Relaxed structures: amorphous Hf65Mg27Sr8 oxynitride with 6% N

A learned potential made each cell by melting and quenching, and DFT then relaxed it at 0 K.

A cell of the glass, with its volume free (Hf25Mg10N4O57Sr3), relaxed in r2SCAN+rVV10:
99
Lattice="10.7048 0 0 0 10.7048 0 0 0 10.7048" pbc="T T T"
Hf 1.093 7.597 0.001
O 4.663 9.847 0.028
O 0.811 0.667 0.092
Mg 6.674 10.197 0.088
Sr 7.942 2.515 0.356
Hf 2.686 10.329 0.494
O 10.299 6.23 0.745
Hf 10.045 10.078 0.718
O 3.148 1.588 0.821
O 2.664 6.477 0.755
Hf 1.282 2.457 0.999
O 6.783 6.369 1.131
O 8.829 8.408 1.259
O 1.08 9.078 1.321
O 5.86 1.922 1.368
O 2.465 4.065 1.474
Mg 4.28 3.107 1.658
O 10.136 3.075 1.691
O 6.669 10.207 2.055
Mg 10.008 5.013 2.372
O 9.392 0.071 2.476
O 4.678 4.798 2.502
O 3.026 10.258 2.468
O 4.491 7.31 2.581
Hf 2.885 5.719 2.748
O 1.215 1.608 2.957
Hf 6.22 6.067 3.006
Hf 8.061 9.151 2.992
Hf 6.167 1.103 3.27
O 7.914 2.341 3.294
O 1.041 5.021 3.33
O 8.3 5.334 3.436
Hf 9.905 1.822 3.481
O 4.285 2.141 3.501
O 1.981 7.483 3.702
Hf 3.597 8.709 3.661
O 6.98 7.713 4.001
Hf 2.71 0.915 4.051
O 4.786 10.352 4.19
O 9.573 8.542 4.325
O 7.371 10.393 4.589
O 6.006 4.813 4.658
Hf 7.804 3.82 4.922
O 3.29 5.27 4.885
Mg 8.651 6.754 4.933
N 10.024 3.329 4.976
O 2.058 9.9 4.971
O 10.127 0.668 5.149
Hf 4.49 3.509 5.119
Hf 0.721 8.297 5.102
O 6.239 2.29 5.174
Hf 1.107 4.424 5.217
O 2.476 2.627 5.309
O 4.385 7.89 5.36
O 10.637 6.314 5.467
Hf 5.864 9.347 5.705
Mg 8.938 9.92 5.788
O 7.92 5.491 6.268
Hf 9.942 1.984 6.689
N 5.203 0.119 6.829
O 8.055 2.903 6.812
Hf 3.404 6.579 6.796
O 1.854 7.77 6.845
O 7.527 8.784 6.825
O 1.814 5.194 6.931
O 10.257 8.671 6.884
N 4.625 3.175 7.147
Hf 6.238 1.882 7.349
O 9.037 0.305 7.529
O 0.963 1.79 7.488
Mg 2.817 2.238 7.522
Hf 0.045 6.488 7.54
O 4.868 8.095 7.825
O 10.082 4.478 7.88
Mg 6.767 7.368 7.938
Sr 1.21 10.146 8.04
Hf 8.061 4.695 8.168
N 8.974 6.899 8.604
Hf 8.756 9.233 8.563
Hf 4.619 10.01 8.59
O 3.765 5.776 8.667
Mg 5.216 4.368 8.754
O 3.204 0.696 8.904
O 6.81 3.159 8.912
O 6.492 5.812 8.95
O 6.042 0.687 9.204
O 1.124 6.135 9.269
O 7.124 8.51 9.679
O 2.497 8.802 9.75
O 10.448 8.885 9.697
Mg 10.467 4.754 9.854
O 1.223 3.497 9.963
O 8.567 0.009 10.24
Hf 2.675 4.851 10.152
Mg 4.731 1.705 10.302
O 4.279 3.659 10.284
O 8.598 4.689 10.253
Sr 4.91 7.313 10.525
Hf 8.364 6.74 10.632

A cell of the glass, with its volume free (Hf26Mg10N4O59Sr3), relaxed in r2SCAN+rVV10:
102
Lattice="10.8927 0 0 0 10.8927 0 0 0 10.8927" pbc="T T T"
O 7.243 10.76 0.114
Hf 0.59 8.149 0.261
O 2.625 8.123 0.299
O 6.219 4.919 0.407
Mg 9.238 10.157 0.525
O 6.445 7.719 0.788
O 0.654 10.131 0.837
Hf 2.89 10.187 0.878
O 8.954 5.137 1.096
O 9.391 1.018 1.262
Mg 6.304 9.597 1.328
O 2.379 1.225 1.428
Hf 0.318 1.482 1.437
Sr 4.187 6.329 1.444
Mg 7.555 1.415 1.451
Hf 8.278 7.393 1.606
O 4.709 10.807 1.572
Hf 0.105 5.286 1.842
Hf 4.068 2.305 1.992
Hf 7.28 4.469 2.05
O 10.486 7.402 1.984
O 8.377 9.304 2.086
O 6.102 2.73 2.241
O 0.114 3.336 2.184
O 3.507 4.027 2.581
O 1.702 6.2 2.674
O 2.893 9.447 2.802
O 6.929 6.123 3.01
O 7.342 0.467 3.112
O 8.331 3.149 3.175
O 5.962 8.989 3.233
O 0.074 1.231 3.587
Hf 4.41 10.204 3.749
O 10.279 5.318 3.781
O 4.626 1.364 3.891
Mg 2.629 5.014 4.023
Hf 0.294 7.304 3.979
O 8.97 7.756 4.036
Hf 7.881 9.624 4.066
Hf 6.722 1.967 4.231
Hf 10.165 3.079 4.254
Mg 5.802 7.285 4.303
O 4.427 5.905 4.786
O 0.919 8.969 4.893
N 1.233 3.699 4.971
Hf 0.416 10.871 5.175
O 1.783 6.395 5.296
O 4.541 8.877 5.341
O 9.344 10.311 5.254
O 6.667 0.147 5.494
O 8.439 2.365 5.46
O 7.053 8.293 5.623
O 2.327 0.577 5.762
Hf 8.468 6.831 5.859
O 10.458 7.045 5.929
Mg 3.37 7.381 5.9
O 6.118 3.079 5.968
O 9.381 4.698 6.09
O 6.952 5.549 6.192
O 10.763 1.639 6.323
Hf 0.458 5.142 6.318
Mg 8.473 0.665 6.442
Hf 1.914 2.485 6.408
Hf 4.985 4.932 6.524
Hf 5.886 9.545 6.874
O 3.666 3.365 6.966
Mg 5.032 1.899 7.07
Hf 7.897 3.762 7.06
O 4.523 0.074 7.22
Hf 0.724 8.232 7.235
N 2.651 8.542 7.424
O 0.458 10.306 7.352
O 4.109 6.366 7.48
O 0.746 3.603 7.696
O 8.734 7.425 7.792
Hf 2.679 10.566 7.833
O 7.617 10.284 7.883
O 0.775 6.183 8.027
O 8.746 2.115 8.085
O 6.124 4.409 8.302
O 1.903 1.46 8.424
Hf 10.773 1.473 8.512
O 5.421 8.491 8.54
O 5.966 1.782 8.756
Mg 9.162 9.145 8.787
O 8.817 4.79 8.897
Hf 3.603 7.819 9.121
N 0.249 8.352 9.198
Hf 10.002 6.438 9.278
Hf 7.598 0.832 9.361
O 9.61 0.082 9.503
Sr 6.705 6.658 9.476
Sr 2.214 4.228 9.556
O 3.26 10.03 9.705
Hf 5.799 3.423 10.026
O 3.9 6.054 10.023
O 0.03 2.491 10.339
Mg 9.247 3.613 10.443
N 9.106 7.829 10.62
O 7.576 2.605 10.71
O 0.475 5.826 10.768
O 4.131 2.889 10.889

A cell of the glass, with its volume free (Hf26Mg11N4O60Sr3), relaxed in r2SCAN+rVV10:
104
Lattice="11.0359 0 0 0 11.0359 0 0 0 11.0359" pbc="T T T"
O 5.695 10.075 0.018
Sr 9.76 1.03 0.16
O 5.164 1.998 0.159
N 10.626 7.371 0.423
Hf 2.012 10.992 0.626
Mg 7.312 5.38 0.657
N 7.329 7.43 0.767
Hf 5.6 8.248 1.093
O 9.339 9.638 1.104
Hf 1.458 3.265 1.159
Hf 1.433 7.426 1.242
O 7.427 1.113 1.344
O 10.471 3.536 1.277
Hf 5.315 0.57 1.442
Mg 5.123 3.53 1.445
O 3.322 4.171 1.44
O 2.6 9.137 1.476
O 7.053 3.761 1.715
O 9.1 5.651 1.727
O 0.765 1.267 1.805
O 4.41 6.704 1.807
Hf 9.007 7.816 1.832
O 1.129 5.466 1.958
O 3.341 0.676 2.188
O 5.289 9.649 2.649
Hf 7.586 2.352 3.005
Hf 10.394 4.758 3.017
Hf 3.223 5.517 2.958
O 5.482 2.025 3.053
O 1.312 3.35 3.269
O 2.205 7.338 3.265
O 8.196 8.604 3.523
Hf 1.792 1.198 3.568
O 10.394 6.982 3.574
O 1.471 10.302 3.641
O 9.131 3.426 3.729
Hf 3.197 9.17 3.661
Mg 6.851 9.904 3.842
O 4.834 4.706 3.867
O 7.95 0.53 4.086
Sr 10.102 10.122 4.294
Mg 8.681 7.192 4.701
O 4.694 7.759 4.803
O 2.414 5.343 4.908
O 0.29 1.655 5.006
O 7.034 2.776 5.015
Hf 4.98 2.894 4.956
O 7.463 5.762 5.003
Hf 0.961 6.812 5.026
N 3.019 2.156 5.094
O 10.847 4.933 5.062
O 4.046 10.347 5.081
Hf 1.394 3.595 5.328
O 1.92 8.585 5.401
Hf 5.608 5.99 5.512
Mg 8.567 4.066 5.607
O 6.838 9.977 5.835
Hf 7.509 0.997 6.011
O 9.626 8.007 6.114
O 5.405 1.343 6.442
O 5.136 4.296 6.43
Hf 5.205 9.065 6.39
O 9.303 10.937 6.48
Hf 3.32 0.703 6.601
O 8.912 2.358 6.722
O 1.325 11.025 6.932
Hf 10.701 1.314 6.978
O 0.849 3.121 7.145
N 0.955 6.778 7.079
O 5.789 7.211 7.148
O 8.868 4.938 7.369
Hf 1.553 8.921 7.362
O 3.61 9.825 7.497
Hf 9.837 6.608 7.622
Mg 8.982 9.384 7.581
O 3.177 1.817 8.21
O 10.86 8.964 8.351
O 5.977 9.55 8.431
Mg 8.789 3.251 8.551
Sr 5.086 3.223 8.667
O 2.88 4.524 8.704
O 8.576 7.73 8.773
O 2.642 8.011 8.809
Hf 1.754 6.122 8.935
O 10.691 1.952 8.955
Hf 1.635 2.83 9.031
Mg 6.646 7.616 8.969
O 7.314 1.938 9.202
O 10.798 5.973 9.24
Hf 4.199 9.283 9.433
O 8.719 10.364 9.437
Mg 6.921 11.009 9.616
O 4.995 7.575 10.244
Hf 9.997 9.03 10.233
O 3.308 10.763 10.234
O 8.591 4.29 10.325
O 0.977 4.248 10.426
O 5.698 4.634 10.714
O 0.445 10.283 10.718
O 2.02 1.919 10.794
O 2.397 6.56 10.845
Mg 7.039 2.845 10.918
Hf 10.223 5.185 11.022
Mg 4.205 5.818 10.969

A cell of the glass, with its volume free (Hf26Mg11N4O60Sr3), relaxed in r2SCAN+rVV10:
104
Lattice="11.0355 0 0 0 11.0355 0 0 0 11.0355" pbc="T T T"
O 10.452 4.154 0.097
O 6.716 3.487 0.198
O 8.241 5.993 0.166
Hf 4.346 7.25 0.233
O 3.006 5.71 0.759
Hf 9.484 7.706 0.846
O 5.377 8.99 0.766
Mg 2.438 1.374 1.067
O 2.722 8.246 1.111
O 0.546 1.17 1.408
N 9.046 2.316 1.512
O 7.862 10.861 1.481
Hf 1.27 6.673 1.61
O 10.38 9.36 1.589
O 5.328 6.34 1.734
Hf 7.025 2.115 1.807
Mg 7.126 5.773 1.802
Hf 9.902 0.252 2.008
Hf 9.989 4.205 2.11
O 1 4.711 2.083
O 3.159 2.914 2.221
Hf 4.173 4.68 2.169
Hf 6.725 9.349 2.313
O 10.245 6.45 2.448
O 7.847 7.695 2.356
O 2.971 10.99 2.362
O 5.978 3.873 2.67
Hf 3.202 9.185 2.94
O 5.51 0.996 3.101
O 8.341 4.955 3.119
O 1.574 7.873 3.32
Mg 3.564 1.384 3.533
O 5.082 8.686 3.477
O 3.237 5.311 3.744
O 10.695 3.353 3.789
Hf 1.655 3.844 3.806
O 9.84 0.336 3.962
O 7.582 2.289 3.96
Hf 8.956 6.813 4.069
N 7.324 9.937 4.138
O 10.016 8.507 4.32
Hf 6.876 4.225 4.57
O 2.229 2.199 4.682
Hf 6.456 0.711 4.846
Mg 9.49 2.111 4.781
O 7.047 6.34 4.819
O 2.57 9.796 4.792
Hf 0.878 8.803 4.998
Hf 6.163 8.397 5.344
Hf 8.97 9.994 5.359
O 5.132 4.291 5.505
O 9.814 5.929 5.623
O 1.42 4.724 5.664
Mg 3.73 5.753 5.701
O 5.504 10.188 6.042
O 8.129 3.849 6.106
O 8.159 0.684 6.232
O 10.931 10.16 6.19
Mg 1.253 2.806 6.338
O 4.671 7.464 6.343
O 5.652 1.775 6.375
N 7.968 8.458 6.372
O 10.473 2.053 6.521
O 1.491 7.62 6.454
Hf 0.352 6.03 6.871
Mg 8.338 5.743 7.019
Sr 3.363 9.439 7.086
Hf 4.671 3.332 7.317
O 2.779 2.455 7.399
Mg 6.284 0.163 7.601
O 3.858 5.176 7.632
Hf 10.627 0.385 7.745
Hf 8.449 2.743 7.796
O 9.807 6.957 8.122
Mg 4.993 6.742 8.215
O 6.469 3.617 8.366
O 0.647 4.963 8.432
O 7.038 6.605 8.359
Hf 8.29 8.306 8.378
O 4.44 0.145 8.452
O 9.27 10.158 8.463
O 1.364 10.991 8.488
O 8.78 4.511 8.734
O 7.47 1.281 8.866
O 10.025 2.035 8.932
O 6.644 9.747 9.006
Hf 2.85 1.309 9.065
O 4.25 2.761 9.408
O 4.125 8.331 9.453
Sr 2.581 4.566 9.686
Mg 10.295 5.566 9.723
Hf 7.057 5.043 9.834
Mg 6.03 2.253 9.87
O 5.181 5.851 10.044
Hf 4.893 10.176 10.181
Hf 8.037 10.805 10.263
O 1.646 2.328 10.37
O 8.434 8.775 10.528
O 3.161 0.055 10.722
O 9.911 0.25 10.773
Hf 10.677 2.21 10.838
Sr 1.013 9.641 10.755
O 6.129 0.651 11.004
N 0.18 7.115 10.999

A cell of the glass, with its volume free (Hf24Mg10N2O59Sr4), relaxed in r2SCAN+rVV10:
99
Lattice="10.9453 0 0 0 10.9453 0 0 0 10.9453" pbc="T T T"
Hf 7.103 4.384 0.02
O 2.348 2.438 0.157
O 2.988 6.425 0.202
O 0.336 7.371 0.227
O 7.183 2.317 0.319
Mg 4.38 9.349 0.477
Sr 9.784 2.563 0.632
O 8.286 9.809 0.59
Mg 4.744 5.851 1.014
O 2.354 9.635 0.982
Mg 7.185 0.472 1.115
O 0.681 0.875 1.255
Hf 1.968 7.637 1.31
O 8.729 4.792 1.353
O 5.386 10.711 1.406
Mg 10.688 5.176 1.844
O 4.397 7.764 1.786
O 2.833 4.392 1.964
N 7.399 7.721 2.017
O 10.516 9.03 1.993
O 6.144 4.675 2.058
O 4.188 2.13 2.232
Hf 2.185 2.449 2.293
O 0.212 3.331 2.479
O 1.224 6.296 2.642
Hf 8.629 9.299 2.626
Hf 1.015 10.33 2.567
O 8.399 0.449 2.686
Mg 4.437 0.364 3.078
Hf 7.856 5.152 3.132
Mg 5.593 3 3.318
Hf 5.713 7.984 3.29
O 2.411 0.558 3.431
O 1.75 8.577 3.545
Mg 2.85 5.29 3.719
O 9.807 5.637 3.731
O 7.934 3.229 3.765
O 10.753 0.243 4.039
O 7.186 9.283 4.125
Hf 8.94 1.527 4.311
Mg 0.166 3.932 4.338
Hf 0.315 7.088 4.276
O 4.63 9.574 4.328
O 5.718 1.238 4.379
O 2.013 2.917 4.376
O 4.085 6.904 4.425
N 6.8 6.552 4.472
O 4.504 4.164 4.592
O 9.658 8.374 4.557
O 1.195 5.375 5.094
Hf 1.254 1.091 5.266
Hf 3.026 8.518 5.263
O 10.454 2.442 5.412
Hf 6.24 10.576 5.43
Hf 8.029 7.749 5.601
O 8.004 0.616 5.743
Hf 5.405 5.666 5.727
O 1.997 10.151 5.913
O 1.352 7.563 6.003
O 3.195 1.353 6.105
Hf 3.29 3.33 6.058
O 6.818 4.395 6.306
O 3.502 5.371 6.678
O 6.91 8.927 6.699
O 8.799 6.57 6.939
O 1.536 3.518 6.977
O 3.832 8.814 7.121
O 5.34 0.094 7.215
O 0.619 0.832 7.201
Hf 1.439 5.687 7.238
Sr 6.59 2.17 7.304
Sr 0.055 9.269 7.444
Hf 3.395 10.805 7.414
O 8.795 2.903 7.61
Hf 10.758 2.668 7.668
O 4.414 3.123 7.749
O 5.619 6.443 7.653
Hf 8.228 4.807 7.792
O 10.564 4.814 7.965
Mg 5.554 8.401 8.047
O 0.646 7.114 8.43
Hf 4.646 4.891 8.642
O 6.57 4.085 8.945
O 2.55 5.057 8.934
O 3.073 0.271 9.333
O 0.075 2.075 9.554
Hf 10.404 6.191 9.738
O 0.166 10.11 9.715
O 8.709 4.961 9.777
O 8.953 7.675 9.937
O 5.672 8.891 9.963
Hf 1.288 0.654 10.245
O 4.532 4.253 10.602
O 6.276 6.236 10.718
Sr 4.681 1.79 10.803
Hf 2.364 4.48 10.854
O 0.362 4.759 10.938
Hf 7.226 8.016 10.903
Mg 10.113 9.007 10.918
